Relaxed structures from a DFT study of the gas-phase ligand exchange RhF6 + SiH2Cl2 → RhHF5 + SiHCl2F

They can include metastable forms and fragments. Learned potentials proposed many of the starting structures.

The reactants' complex (2 Cl, 6 F, 2 H, 1 Rh and 1 Si atoms, quartet), relaxed in ωB97X-D3(BJ):
12
pbc="F F F"
Rh 0.559 0.99 1.271
F 1.081 0.165 -0.495
F 0.116 1.709 2.873
F 0.744 2.596 0.45
F -1.239 0.946 0.755
F 0.387 -0.728 1.847
F 2.341 1.007 1.757
Cl -0.331 0.53 -2.093
Si -0.745 -1.501 -1.534
H -1.278 -1.46 -0.173
H 0.514 -2.215 -1.772
Cl -2.149 -2.038 -2.887
